Relaxed structures: LaScOSe2

In LaScOSe2, every Se atom was replaced by S or Te. Each began in the structure of LaScOSe2, and the atoms and the lattice relaxed within its symmetry.

LaScOSe2 (P4/nmm), relaxed in revTPSS (VASP):
{"group": "P4/nmm", "origin": 2, "cell": {"a": 3.991, "c": 13.916}, "sites": [["La", "2c", 0.25, 0.25, 0.9092], ["O", "2a", 0.25, 0.75, 0], ["Sc", "2c", 0.25, 0.25, 0.3871], ["Se", "2c", 0.25, 0.25, 0.2095], ["Se", "2c", 0.25, 0.25, 0.5902]]}

LaScOSe2 (P4/nmm), relaxed in vdW-DF2 (SIESTA):
{"group": "P4/nmm", "origin": 2, "cell": {"a": 4.107, "c": 14.408}, "sites": [["La", "2c", 0.25, 0.25, 0.9103], ["O", "2a", 0.25, 0.75, 0], ["Sc", "2c", 0.25, 0.25, 0.3853], ["Se", "2c", 0.25, 0.25, 0.2117], ["Se", "2c", 0.25, 0.25, 0.5887]]}

LaScOS2 (P4/nmm), relaxed in vdW-DF2 (SIESTA):
{"group": "P4/nmm", "origin": 2, "cell": {"a": 3.999, "c": 13.722}, "sites": [["La", "2c", 0.25, 0.25, 0.9028], ["O", "2a", 0.25, 0.75, 0], ["S", "2c", 0.25, 0.25, 0.2158], ["S", "2c", 0.25, 0.25, 0.5883], ["Sc", "2c", 0.25, 0.25, 0.3882]]}

LaScOTe2 (P4/nmm), relaxed in revTPSS (VASP):
{"group": "P4/nmm", "origin": 2, "cell": {"a": 4.167, "c": 14.919}, "sites": [["La", "2c", 0.25, 0.25, 0.9208], ["O", "2a", 0.25, 0.75, 0], ["Sc", "2c", 0.25, 0.25, 0.3858], ["Te", "2c", 0.25, 0.25, 0.2044], ["Te", "2c", 0.25, 0.25, 0.5902]]}

LaScOS2 (P4/nmm), held on the lattice of LaScOSe2, relaxed in r2SCAN (VASP):
{"group": "P4/nmm", "origin": 2, "cell": {"a": 4.0, "c": 13.988}, "sites": [["La", "2c", 0.25, 0.25, 0.9076], ["O", "2a", 0.25, 0.75, 0], ["S", "2c", 0.25, 0.25, 0.2166], ["S", "2c", 0.25, 0.25, 0.5844], ["Sc", "2c", 0.25, 0.25, 0.3868]]}

LaScOS2 (P4/nmm), held on the lattice of LaScOSe2, relaxed in PBEsol (VASP):
{"group": "P4/nmm", "origin": 2, "cell": {"a": 3.95, "c": 13.809}, "sites": [["La", "2c", 0.25, 0.25, 0.9066], ["O", "2a", 0.25, 0.75, 0], ["S", "2c", 0.25, 0.25, 0.2155], ["S", "2c", 0.25, 0.25, 0.585], ["Sc", "2c", 0.25, 0.25, 0.387]]}
